Relaxed structures from a DFT study of an O vacancy near the interface of SiO2 on Si(001)

They can include metastable forms and reference structures, such as a clean host or a free molecule. Learned potentials proposed many of the starting structures, and made any amorphous part.

A periodic cell (H6O85Si166), relaxed in r2SCAN:
257
Lattice="12.1738 0 0 0 12.1738 0 -0.3008 0.1299 29.8115" pbc="T T T"
O 5.987 6.106 0.074
O 3.85 1.394 0.187
Si 2.466 8.972 0.397
O 10.469 10.195 0.406
Si 2.305 0.93 0.546
Si 7.166 10.612 0.522
Si 4.508 5.563 0.614
Si 7.469 6.674 0.638
Si 11.717 7.737 0.601
Si 5.345 1.906 0.657
Si 11.945 3.949 0.714
O 9.857 0.408 0.851
Si 9.596 3.337 0.854
Si 2.356 10.996 1.688
Si 3.534 7.354 1.799
Si 6.157 0.075 1.89
Si 1.154 2.462 1.927
Si 12.112 5.92 1.95
Si 7.22 8.651 1.88
Si 10.916 9.516 1.86
Si 4.873 3.739 2.023
Si 8.441 5.014 1.99
Si 9.684 1.416 2.136
Si 0.532 10.443 3.147
Si 4.217 11.568 3.133
Si 1.781 6.664 3.236
Si 5.349 8.042 3.204
Si 2.966 3.158 3.285
Si 9.06 9.138 3.281
Si 7.848 0.701 3.39
Si 11.601 1.789 3.396
Si 6.68 4.309 3.373
Si 10.269 5.58 3.36
Si 3.582 1.236 4.54
Si 1.141 8.57 4.525
Si 6.02 6.204 4.607
Si 4.778 9.816 4.62
Si 8.468 10.985 4.649
Si 7.242 2.498 4.748
Si 10.896 3.688 4.654
Si 2.392 4.934 4.692
Si 9.673 7.38 4.719
Si -0.027 12.135 4.703
Si 1.808 0.627 5.997
Si 5.369 1.853 5.995
Si 0.544 4.313 6.015
Si 4.227 5.552 6.013
Si 7.826 6.761 6.03
Si 11.539 7.988 6
Si 2.949 9.173 5.959
Si 6.622 10.386 5.998
Si 10.286 11.575 6.033
Si 9.091 3.087 6.055
Si 6.01 0.038 7.366
Si 9.691 1.246 7.386
Si 1.166 2.469 7.352
Si 4.803 3.695 7.359
Si 8.453 4.922 7.388
Si -0.054 6.144 7.367
Si 3.587 7.369 7.365
Si 7.228 8.574 7.397
Si 10.9 9.771 7.407
Si 2.377 10.983 7.369
Si 7.844 0.652 8.727
Si 11.518 1.869 8.733
Si 2.982 3.092 8.725
Si 6.624 4.289 8.742
Si 10.292 5.532 8.735
Si 1.771 6.734 8.734
Si 4.194 11.587 8.739
Si 5.409 7.953 8.759
Si 9.064 9.157 8.765
Si 0.552 10.405 8.751
Si -0.058 0.063 10.114
Si 3.581 1.258 10.087
Si 7.251 2.473 10.107
Si 10.916 3.702 10.1
Si 2.392 4.908 10.106
Si 6.007 6.104 10.127
Si 9.659 7.314 10.13
Si 1.143 8.556 10.089
Si 4.802 9.777 10.115
Si 8.452 11.008 10.098
Si 5.411 1.857 11.447
Si 2.967 9.14 11.449
Si 1.765 0.667 11.482
Si 9.081 3.11 11.464
Si 0.586 4.283 11.472
Si 4.189 5.503 11.52
Si 7.836 6.686 11.507
Si 11.499 7.933 11.461
Si 6.626 10.407 11.466
Si 10.275 11.633 11.458
Si 6.011 0.061 12.838
Si 9.692 1.303 12.828
Si -0.014 6.106 12.818
Si 7.205 8.555 12.792
Si 10.848 9.773 12.776
Si 2.346 10.965 12.777
Si 1.202 2.487 12.896
Si 4.823 3.646 12.858
Si 8.466 4.869 12.922
Si 3.549 7.348 12.869
Si 9.004 9.202 14.131
Si 0.515 10.325 14.107
Si 4.152 11.562 14.144
Si 7.844 0.754 14.18
Si 11.511 1.899 14.22
Si 10.376 5.511 14.199
Si 5.395 7.982 14.181
Si 3.063 3.017 14.299
Si 6.6 4.229 14.29
Si 1.751 6.691 14.273
Si 9.732 7.402 15.448
Si -0.09 12.152 15.441
Si 6.001 6.164 15.51
Si 8.38 11.068 15.457
Si 3.594 1.108 15.649
Si 2.512 4.881 15.636
Si 1.061 8.542 15.583
Si 4.789 9.791 15.562
Si 10.947 3.705 15.651
Si 7.168 2.402 15.775
Si 7.966 6.589 16.683
Si 10.294 11.424 16.747
Si 1.776 0.115 16.844
Si 2.844 9.364 16.832
Si 6.45 10.934 16.803
Si 8.923 3.554 16.916
Si 11.258 8.443 16.919
Si 5.538 1.063 17.026
Si 0.695 4.294 16.978
Si 4.324 5.578 17.032
O 8.344 5.072 17.178
O 10.749 9.944 17.286
O 2.334 10.83 17.342
O 0.395 5.757 17.63
H 4.816 4.359 17.745
H 10.051 0.135 17.918
O 7.862 7.627 17.939
O 3.09 8.438 18.176
O 6.898 10.161 18.197
O 1.256 0.756 18.252
O 1.026 3.338 18.269
O 9.295 3.08 18.442
O 11.331 7.806 18.425
Si 4.157 7.308 18.667
Si 7.044 8.68 18.846
Si 11.735 6.32 18.892
O 5.552 8.076 19
Si 1.551 2.071 19.132
O 10.426 5.416 19.12
Si 4.598 1.342 19.237
O 3.168 2.163 19.335
Si 9.674 4.094 19.66
O 4.338 11.996 19.797
O 3.699 6.711 20.127
O 5.641 2.104 20.222
O 0.501 6.341 20.191
O 7.854 8.825 20.234
O 8.342 4.581 20.407
O 0.723 1.939 20.527
H 2.131 10.977 20.547
O 10.68 3.326 20.632
O 6.026 5.702 20.817
Si 3.455 11.364 21.027
O 8.01 1.467 21.218
H 2.393 7.982 21.182
Si 11.492 2.13 21.325
O 8.678 11.131 21.283
O 10.559 0.796 21.357
Si 4.652 6.332 21.401
Si 7.242 4.909 21.521
Si 6.539 2.023 21.568
Si 8.109 9.657 21.6
Si 0.546 6.893 21.706
O 4.191 10.071 21.663
Si 9.059 0.41 21.856
O 1.802 7.882 21.934
O 11.34 7.685 21.985
O 3.319 0.332 22.171
O 6.689 3.523 22.16
O 5.006 7.666 22.232
O 3.918 5.214 22.305
O 6.696 9.745 22.36
O 9.179 8.969 22.579
Si 5.192 9.227 22.601
O 5.829 1.054 22.667
O 0.613 5.615 22.696
O 7.815 5.851 22.708
O 11.733 2.563 22.87
Si 4.291 1.112 23.195
O 3.869 2.663 23.161
Si 10.43 8.189 23.209
O 9.862 4.397 23.297
O 8.882 0.49 23.48
Si 3.802 4.21 23.57
Si 8.943 5.611 23.843
Si 10.912 3.389 24.003
O 9.845 6.931 24.054
Si 0.979 5.226 24.216
O 11.349 9.077 24.217
O 4.926 9.448 24.192
O 2.36 4.412 24.258
O 11.102 0.109 24.656
O 4.173 0.41 24.654
O 4.964 4.539 24.66
O -0.181 4.266 24.836
Si 9.658 0.83 24.875
O 1.596 12.015 24.922
O 10.025 2.422 24.963
O 1.125 6.58 25.069
O 4.749 7.088 25.117
O 8.274 5.199 25.239
Si 5.397 8.533 25.449
O 7.026 8.538 25.605
Si 0.159 12.095 25.669
Si 3.001 12.253 25.716
Si 4.868 5.651 25.836
Si 11.208 9.305 25.826
O 9.606 9.368 26.019
O -0.185 10.644 26.348
Si 1.094 7.303 26.51
O 2.242 8.444 26.532
Si 8.084 9.346 26.546
O 0.264 1.26 26.622
O 7.596 10.896 26.566
O 2.863 1.368 26.697
Si 7.677 5.199 26.727
O 3.592 5.262 26.727
O 11.836 8.052 26.65
O 3.193 10.969 26.67
O 6.184 5.809 26.751
O 4.789 9.009 26.875
Si 8.482 12.23 26.905
O 7.434 3.687 27.199
Si 3.275 9.464 27.241
O 7.468 1.163 27.517
Si 1.533 1.89 27.468
O 1.735 3.51 27.631
O 1.331 6.157 27.647
O 8.676 6.051 27.677
Si 2.448 4.974 27.822
O 8.155 8.651 28.012
O 9.425 11.791 28.177
Si 7.358 2.556 28.33
Si 8.708 7.292 28.748
O 3.01 9.414 28.836
O 1.288 1.171 28.898
H -0.139 4.308 29.113
H 6.028 10.528 29.123
O 5.969 2.498 29.18
O 8.621 2.862 29.284
O 3.187 5.13 29.257
O 10.244 7.513 29.287
O 0.669 8.494 29.793
Si 9.111 11.457 29.752

A periodic cell (H6O85Si166, charge +1, net moment 1 μB), relaxed in r2SCAN:
257
Lattice="12.1738 0 0 0 12.1738 0 -0.3008 0.1299 29.8115" pbc="T T T"
O 0.983 8.327 -0.001
O 5.988 6.08 0.095
Si 9.372 11.254 0.111
O 3.822 1.395 0.192
Si 2.479 8.936 0.419
Si 2.275 0.922 0.535
O 10.437 10.107 0.492
Si 4.504 5.555 0.638
Si 11.742 7.69 0.64
Si 7.127 10.571 0.624
Si 5.304 1.917 0.689
Si 11.927 3.917 0.731
Si 7.471 6.634 0.674
Si 9.579 3.299 0.892
O 9.877 0.335 0.981
Si 2.339 10.981 1.678
Si 3.53 7.332 1.836
Si 6.124 0.081 1.922
Si 1.129 2.435 1.944
Si 7.213 8.599 1.936
Si 10.924 9.441 1.936
Si 8.427 4.977 2.03
Si 12.111 5.875 1.984
Si 4.838 3.734 2.062
Si 9.67 1.404 2.21
Si 4.185 11.562 3.148
Si 5.337 8.012 3.247
Si 0.532 10.421 3.17
Si 2.933 3.141 3.31
Si 1.772 6.64 3.267
Si 9.051 9.097 3.336
Si 7.816 0.692 3.43
Si 11.592 1.783 3.443
Si 6.656 4.288 3.406
Si 10.258 5.559 3.389
Si 1.134 8.551 4.549
Si 3.554 1.222 4.562
Si 6.002 6.179 4.644
Si 4.758 9.806 4.633
Si 10.884 3.679 4.692
Si 2.372 4.914 4.724
Si 8.45 10.966 4.671
Si -0.039 12.114 4.724
Si 7.214 2.485 4.786
Si 9.659 7.345 4.764
Si 1.788 0.613 6.021
Si 5.34 1.838 6.02
Si 0.526 4.306 6.049
Si 4.208 5.531 6.041
Si 11.528 7.973 6.024
Si 2.936 9.159 5.978
Si 6.602 10.372 6.014
Si 10.269 11.56 6.049
Si 9.072 3.074 6.08
Si 7.807 6.737 6.064
Si 9.673 1.23 7.401
Si 1.146 2.456 7.373
Si 4.781 3.678 7.383
Si 8.433 4.903 7.417
Si -0.069 6.136 7.395
Si 3.571 7.355 7.383
Si 7.207 8.561 7.413
Si 10.881 9.758 7.423
Si 2.36 10.968 7.385
Si 5.989 12.197 7.381
Si 7.824 0.639 8.738
Si 11.496 1.858 8.748
Si 2.96 3.082 8.742
Si 6.602 4.273 8.762
Si 10.272 5.524 8.754
Si 1.756 6.728 8.753
Si 5.39 7.941 8.773
Si 9.043 9.147 8.778
Si 0.532 10.396 8.763
Si 4.175 11.574 8.751
Si -0.078 0.053 10.123
Si 3.561 1.248 10.094
Si 7.232 2.458 10.119
Si 10.896 3.693 10.112
Si 2.375 4.9 10.118
Si 5.986 6.093 10.138
Si 9.635 7.306 10.142
Si 1.123 8.551 10.1
Si 4.784 9.767 10.124
Si 8.43 10.999 10.108
Si 1.746 0.662 11.484
Si 5.389 1.843 11.451
Si 9.06 3.103 11.473
Si 0.567 4.279 11.476
Si 4.17 5.495 11.53
Si 7.81 6.681 11.516
Si 11.476 7.93 11.465
Si 2.947 9.138 11.452
Si 6.605 10.398 11.475
Si 10.252 11.628 11.463
Si 9.671 1.297 12.832
Si -0.035 6.104 12.815
Si 7.179 8.548 12.801
Si 10.823 9.77 12.778
Si 2.33 10.965 12.776
Si 5.986 12.226 12.843
Si 1.183 2.483 12.893
Si 4.806 3.632 12.858
Si 8.441 4.865 12.925
Si 3.53 7.347 12.866
Si 8.981 9.195 14.133
Si 0.494 10.335 14.092
Si 7.819 0.748 14.176
Si 11.494 1.903 14.214
Si 10.351 5.517 14.19
Si 5.367 7.978 14.187
Si 4.131 11.551 14.153
Si 3.045 3.005 14.292
Si 6.578 4.217 14.291
Si 1.731 6.699 14.261
Si 8.349 11.062 15.45
Si -0.109 12.16 15.43
Si 5.968 6.151 15.502
Si 9.716 7.4 15.452
Si 10.919 3.713 15.635
Si 2.498 4.882 15.605
Si 1.042 8.558 15.559
Si 4.759 9.78 15.579
Si 3.573 1.101 15.651
Si 7.152 2.391 15.776
Si 7.938 6.572 16.655
Si 10.261 11.45 16.721
Si 1.752 0.108 16.838
Si 2.806 9.363 16.842
Si 6.429 10.921 16.807
Si 8.905 3.551 16.909
Si 0.669 4.329 16.924
Si 11.247 8.487 16.888
Si 5.528 1.05 17.017
Si 4.291 5.561 17.026
O 8.307 5.059 17.181
O 10.716 9.975 17.272
O 2.299 10.829 17.368
O 0.402 5.799 17.582
H 4.777 4.345 17.749
H 10.015 0.17 17.886
O 7.822 7.609 17.911
O 1.231 0.777 18.244
O 0.988 3.376 18.231
O 3.026 8.418 18.184
O 6.876 10.149 18.209
O 11.384 7.888 18.409
O 9.298 3.13 18.464
Si 4.102 7.289 18.654
Si 11.752 6.389 18.831
Si 6.994 8.648 18.811
O 10.405 5.529 19.025
O 5.498 8.064 18.962
Si 1.564 2.12 19.054
Si 4.583 1.373 19.206
O 3.164 2.214 19.269
Si 9.674 4.226 19.599
O 4.32 12.056 19.837
O 3.682 6.712 20.145
O 5.563 2.194 20.215
O 0.484 6.359 20.153
O 7.79 8.727 20.219
O 8.403 4.702 20.441
O 0.755 2.029 20.494
O 10.738 3.511 20.595
H 2.14 11.027 20.641
O 10.521 0.841 20.787
O 6.048 5.724 20.77
O 7.957 1.484 20.985
Si 11.429 2.156 21.028
O 8.62 11.112 20.97
H 2.419 8.05 21.13
Si 3.481 11.403 21.083
Si 9.064 0.402 21.393
Si 4.688 6.359 21.382
Si 6.528 2.056 21.493
Si 7.248 4.955 21.513
Si 8.106 9.658 21.491
Si 0.58 6.948 21.645
O 4.244 10.105 21.676
O 1.733 8.062 21.806
O 6.763 3.529 22.119
O 11.338 7.6 22.057
O 5.058 7.697 22.199
O 3.381 0.338 22.266
O 4.032 5.226 22.329
O 6.753 9.788 22.349
O 9.275 9.107 22.442
O 5.91 1.072 22.632
O 0.837 5.653 22.597
Si 5.248 9.251 22.598
O 11.341 2.318 22.758
O 7.728 5.879 22.762
O 9.271 0.517 23.024
Si 4.396 1.119 23.245
O 3.954 2.669 23.197
O 9.914 4.615 23.233
Si 10.417 8.264 23.189
Si 3.938 4.221 23.591
Si 10.463 1.178 23.829
Si 10.909 3.593 23.914
Si 8.884 5.731 23.872
Si 1.151 5.311 24.132
O 9.699 7.098 24.073
O 11.325 9.153 24.197
O 4.989 9.429 24.195
O 11.515 0.145 24.349
O 2.506 4.486 24.288
O -0.015 4.255 24.618
O 4.342 0.445 24.723
O 5.096 4.507 24.689
O 10.154 2.443 24.794
O 1.145 6.646 25.011
O 1.817 11.916 25.013
O 4.828 7.042 25.092
O 8.379 5.153 25.275
Si 5.458 8.491 25.44
O 7.087 8.49 25.577
Si 0.336 12.111 25.621
Si 11.201 9.364 25.812
Si 3.197 12.25 25.813
Si 4.964 5.628 25.857
O 9.612 9.407 26.056
O -0.237 10.747 26.287
O 0.381 1.307 26.512
Si 1.153 7.374 26.465
O 2.293 8.525 26.481
O 11.894 8.127 26.605
Si 8.094 9.278 26.588
O 2.972 1.383 26.75
O 3.683 5.258 26.742
O 7.504 10.788 26.718
Si 7.746 5.116 26.769
O 6.281 5.789 26.765
O 3.419 10.989 26.788
O 4.856 8.918 26.884
Si 8.347 12.123 27.138
O 7.461 3.592 27.186
Si 3.372 9.445 27.275
Si 1.607 1.92 27.453
O 1.776 3.544 27.583
O 1.401 6.201 27.568
O 7.32 1.067 27.697
Si 2.498 5.004 27.805
O 8.747 5.922 27.75
O 8.182 8.514 28.006
O 9.344 11.703 28.345
Si 7.308 2.531 28.394
Si 8.745 7.196 28.796
O 1.283 1.202 28.865
O 3.046 9.332 28.85
H -0.146 4.286 29.132
O 5.911 2.587 29.223
H 6.051 10.486 29.182
O 8.585 2.817 29.331
O 3.181 5.156 29.261
O 10.278 7.459 29.315

A periodic cell (H6O85Si166, charge +1, net moment 1 μB), relaxed in r2SCAN:
257
Lattice="12.1738 0 0 0 12.1738 0 -0.3008 0.1299 29.8115" pbc="T T T"
O 5.979 6.102 0.083
O 3.847 1.393 0.202
Si 2.46 8.968 0.394
O 10.463 10.186 0.41
Si 2.3 0.931 0.544
Si 7.163 10.612 0.517
Si 4.499 5.56 0.611
Si 7.464 6.672 0.636
Si 11.709 7.731 0.602
Si 5.344 1.906 0.656
Si 11.937 3.948 0.714
O 9.862 0.399 0.86
Si 9.586 3.332 0.855
Si 2.352 10.995 1.7
Si 3.529 7.352 1.81
Si 6.154 0.071 1.894
Si 1.144 2.464 1.934
Si 7.213 8.652 1.881
Si 10.907 9.513 1.864
Si 4.867 3.738 2.032
Si 8.433 5.012 1.992
Si 12.105 5.915 1.962
Si 9.68 1.411 2.139
Si 0.526 10.437 3.148
Si 4.215 11.566 3.135
Si 1.775 6.661 3.24
Si 5.345 8.04 3.206
Si 2.961 3.153 3.288
Si 9.053 9.133 3.283
Si 7.844 0.696 3.393
Si 11.593 1.787 3.402
Si 6.675 4.306 3.378
Si 10.26 5.575 3.365
Si 1.137 8.568 4.536
Si 3.58 1.232 4.55
Si 6.012 6.2 4.615
Si 4.774 9.814 4.628
Si 10.89 3.685 4.665
Si 2.383 4.928 4.702
Si 9.664 7.376 4.726
Si 8.465 10.981 4.657
Si -0.032 12.133 4.709
Si 7.238 2.493 4.754
Si 1.802 0.622 6.002
Si 5.365 1.851 6.003
Si 0.538 4.311 6.024
Si 4.221 5.546 6.018
Si 7.82 6.757 6.037
Si 11.531 7.985 6.005
Si 2.945 9.171 5.965
Si 6.618 10.382 6.003
Si 10.281 11.572 6.039
Si 9.085 3.083 6.062
Si 6.006 0.036 7.374
Si 9.685 1.243 7.395
Si 1.161 2.464 7.36
Si 4.796 3.69 7.37
Si 8.445 4.918 7.397
Si -0.062 6.142 7.377
Si 3.581 7.364 7.373
Si 7.221 8.571 7.406
Si 10.896 9.768 7.415
Si 2.374 10.98 7.378
Si 7.838 0.649 8.735
Si 11.512 1.865 8.741
Si 2.977 3.085 8.733
Si 10.286 5.527 8.742
Si 1.766 6.73 8.741
Si 4.189 11.585 8.746
Si 6.619 4.285 8.75
Si 5.404 7.947 8.766
Si 9.058 9.154 8.771
Si 0.546 10.402 8.758
Si -0.062 0.06 10.121
Si 3.577 1.254 10.098
Si 7.245 2.47 10.116
Si 10.91 3.698 10.108
Si 2.384 4.902 10.112
Si 6 6.1 10.134
Si 9.652 7.311 10.134
Si 1.138 8.552 10.094
Si 4.797 9.774 10.122
Si 8.447 11.005 10.105
Si 1.757 0.663 11.489
Si 5.406 1.854 11.456
Si 9.077 3.105 11.472
Si 0.582 4.277 11.479
Si 4.185 5.495 11.527
Si 7.832 6.682 11.515
Si 11.493 7.929 11.465
Si 2.96 9.136 11.457
Si 6.62 10.405 11.473
Si 10.268 11.632 11.464
Si 6.007 0.059 12.846
Si 9.687 1.299 12.835
Si -0.02 6.103 12.82
Si 7.197 8.551 12.795
Si 10.843 9.771 12.776
Si 2.341 10.962 12.783
Si 1.197 2.482 12.905
Si 4.817 3.641 12.868
Si 8.46 4.864 12.928
Si 3.544 7.341 12.871
Si 8.999 9.201 14.138
Si 0.504 10.322 14.116
Si 7.839 0.752 14.188
Si 11.505 1.896 14.226
Si 10.375 5.505 14.206
Si 5.39 7.977 14.19
Si 4.144 11.559 14.152
Si 3.058 3.011 14.308
Si 6.598 4.223 14.298
Si 1.747 6.683 14.281
Si 9.728 7.398 15.445
Si -0.098 12.15 15.448
Si 5.995 6.157 15.513
Si 8.372 11.063 15.462
Si 2.51 4.876 15.645
Si 1.053 8.535 15.581
Si 4.782 9.788 15.564
Si 3.59 1.103 15.658
Si 10.943 3.701 15.658
Si 7.162 2.397 15.785
Si 7.963 6.586 16.693
Si 2.836 9.357 16.842
Si 6.441 10.933 16.814
Si 10.285 11.422 16.757
Si 1.768 0.112 16.853
Si 8.92 3.55 16.925
Si 11.25 8.437 16.932
Si 5.531 1.061 17.039
Si 0.69 4.291 16.99
Si 4.323 5.572 17.043
O 8.341 5.069 17.176
O 10.745 9.939 17.285
O 2.324 10.824 17.343
O 0.387 5.756 17.634
H 4.813 4.347 17.746
H 10.041 0.13 17.929
O 7.858 7.629 17.94
O 3.083 8.428 18.178
O 6.892 10.158 18.201
O 1.249 0.753 18.258
O 1.019 3.333 18.276
O 9.291 3.077 18.448
O 11.322 7.8 18.432
Si 4.153 7.301 18.679
Si 11.73 6.314 18.904
Si 7.039 8.678 18.855
O 5.547 8.074 18.997
Si 1.544 2.067 19.143
O 10.421 5.41 19.124
Si 4.589 1.338 19.253
O 3.162 2.161 19.338
Si 9.668 4.089 19.671
O 4.325 11.99 19.798
O 3.694 6.705 20.132
O 5.634 2.1 20.231
O 0.501 6.337 20.196
O 7.851 8.822 20.239
O 8.332 4.577 20.407
O 0.717 1.934 20.535
O 10.676 3.321 20.639
H 2.126 10.965 20.558
O 6.017 5.697 20.822
Si 3.45 11.356 21.036
O 8.005 1.464 21.22
H 2.377 8.01 21.196
Si 11.485 2.124 21.335
O 8.668 11.129 21.284
O 10.552 0.791 21.361
Si 4.643 6.325 21.411
Si 7.234 4.906 21.526
Si 6.536 2.02 21.577
Si 8.105 9.653 21.608
Si 0.544 6.884 21.716
O 4.191 10.062 21.664
Si 9.052 0.405 21.86
O 11.337 7.675 21.989
O 1.803 7.867 21.954
O 3.319 0.326 22.177
O 6.684 3.52 22.167
O 4.997 7.658 22.241
O 3.909 5.205 22.312
O 6.693 9.734 22.368
O 9.181 8.968 22.581
Si 5.188 9.219 22.608
O 5.827 1.05 22.674
O 0.609 5.604 22.703
O 7.812 5.851 22.708
O 11.726 2.557 22.879
Si 4.289 1.105 23.203
O 3.865 2.655 23.169
Si 10.428 8.184 23.212
O 9.858 4.395 23.301
O 8.875 0.486 23.484
Si 3.795 4.202 23.578
Si 8.94 5.609 23.844
Si 10.906 3.385 24.01
O 9.84 6.929 24.06
Si 0.974 5.217 24.223
O 11.348 9.071 24.221
O 4.921 9.444 24.198
O 2.355 4.403 24.269
O 4.171 0.403 24.662
O 4.958 4.535 24.666
O 11.095 12.278 24.661
O -0.188 4.259 24.845
Si 9.652 0.827 24.876
O 1.591 12.013 24.927
O 10.016 2.418 24.97
O 1.12 6.572 25.075
O 4.742 7.084 25.128
O 8.267 5.196 25.239
Si 5.393 8.529 25.454
O 7.022 8.531 25.612
Si 0.153 12.09 25.671
Si 2.996 12.25 25.72
Si 4.864 5.646 25.841
Si 11.205 9.3 25.828
O 9.604 9.362 26.024
O -0.19 10.64 26.353
Si 1.087 7.299 26.512
O 2.236 8.44 26.54
Si 8.081 9.34 26.546
O 0.256 1.254 26.628
O 7.593 10.889 26.575
O 2.858 1.367 26.702
Si 7.672 5.192 26.724
O 3.59 5.258 26.739
O 11.831 8.049 26.657
O 3.183 10.97 26.681
O 6.179 5.801 26.759
O 4.785 9.01 26.881
Si 8.478 12.225 26.904
O 7.433 3.68 27.2
Si 3.27 9.462 27.241
O 7.462 1.152 27.527
Si 1.526 1.889 27.465
O 1.725 3.507 27.639
O 8.672 6.042 27.68
O 1.325 6.156 27.655
Si 2.439 4.971 27.823
O 8.154 8.647 28.018
O 9.425 11.791 28.18
Si 7.355 2.55 28.328
Si 8.703 7.285 28.743
O 3.006 9.41 28.842
O 1.284 1.173 28.902
H -0.141 4.308 29.116
H 6.015 10.526 29.125
O 5.965 2.497 29.183
O 8.614 2.856 29.29
O 3.174 5.126 29.266
O 10.237 7.502 29.296
O 0.663 8.489 29.805
Si 9.112 11.455 29.75
